Relaxed crystal structures

YScTe2 (P-3m1), relaxed in r2SCAN:
{"group": "P-3m1", "cell": {"a": 4.214, "c": 7.201}, "sites": [["Sc", "1a", 0, 0, 0], ["Y", "1b", 0, 0, 0.5], ["Te", "2d", "1/3", "2/3", 0.2355]]}

CaScTe2 (R-3m), relaxed in r2SCAN:
{"group": "R-3m", "cell": {"a": 4.285, "c": 21.483}, "sites": [["Sc", "3a", 0, 0, 0], ["Ca", "3b", 0, 0, 0.5], ["Te", "6c", 0, 0, 0.2559]]}

MgScTe2 (Pmma), relaxed in r2SCAN:
{"group": "Pmma", "cell": {"a": 6.676, "b": 4.201, "c": 7.475}, "sites": [["Sc", "2a", 0, 0, 0], ["Mg", "2d", 0, 0.5, 0.5], ["Te", "2e", 0.25, 0, 0.3321], ["Te", "2f", 0.25, 0.5, 0.8297]]}

CaScTe2 (P-3m1), relaxed in r2SCAN:
{"group": "P-3m1", "cell": {"a": 4.333, "c": 7.22}, "sites": [["Sc", "1a", 0, 0, 0], ["Ca", "1b", 0, 0, 0.5], ["Te", "2d", "1/3", "2/3", 0.2318]]}

YScPo2 (P-3m1), relaxed in r2SCAN:
{"group": "P-3m1", "cell": {"a": 4.399, "c": 7.213}, "sites": [["Sc", "1a", 0, 0, 0], ["Y", "1b", 0, 0, 0.5], ["Po", "2d", "1/3", "2/3", 0.2356]]}

ScTiTe2 (P-3m1), relaxed in r2SCAN:
{"group": "P-3m1", "cell": {"a": 4.108, "c": 6.784}, "sites": [["Sc", "1a", 0, 0, 0], ["Ti", "1b", 0, 0, 0.5], ["Te", "2d", "1/3", "2/3", 0.2561]]}

LuScTe2 (P-3m1), relaxed in r2SCAN:
{"group": "P-3m1", "cell": {"a": 4.191, "c": 7.025}, "sites": [["Sc", "1a", 0, 0, 0], ["Lu", "1b", 0, 0, 0.5], ["Te", "2d", "1/3", "2/3", 0.2436]]}

CaScHg2 (Fm-3m), relaxed in r2SCAN:
{"group": "Fm-3m", "cell": {"a": 7.228}, "sites": [["Sc", "4a", 0, 0, 0], ["Ca", "4b", 0.5, 0.5, 0.5], ["Hg", "8c", 0.25, 0.25, 0.25]]}

YScTe2 (Pmma), relaxed in r2SCAN:
{"group": "Pmma", "cell": {"a": 7.203, "b": 4.209, "c": 7.329}, "sites": [["Sc", "2a", 0, 0, 0], ["Y", "2d", 0, 0.5, 0.5], ["Te", "2e", 0.25, 0, 0.3197], ["Te", "2f", 0.25, 0.5, 0.8444]]}

CaScAg2 (P4/mmm), relaxed in PBEsol:
{"group": "P4/mmm", "cell": {"a": 3.476, "c": 7.164}, "sites": [["Ca", "1a", 0, 0, 0], ["Sc", "1b", 0, 0, 0.5], ["Ag", "2h", 0.5, 0.5, 0.2879]]}
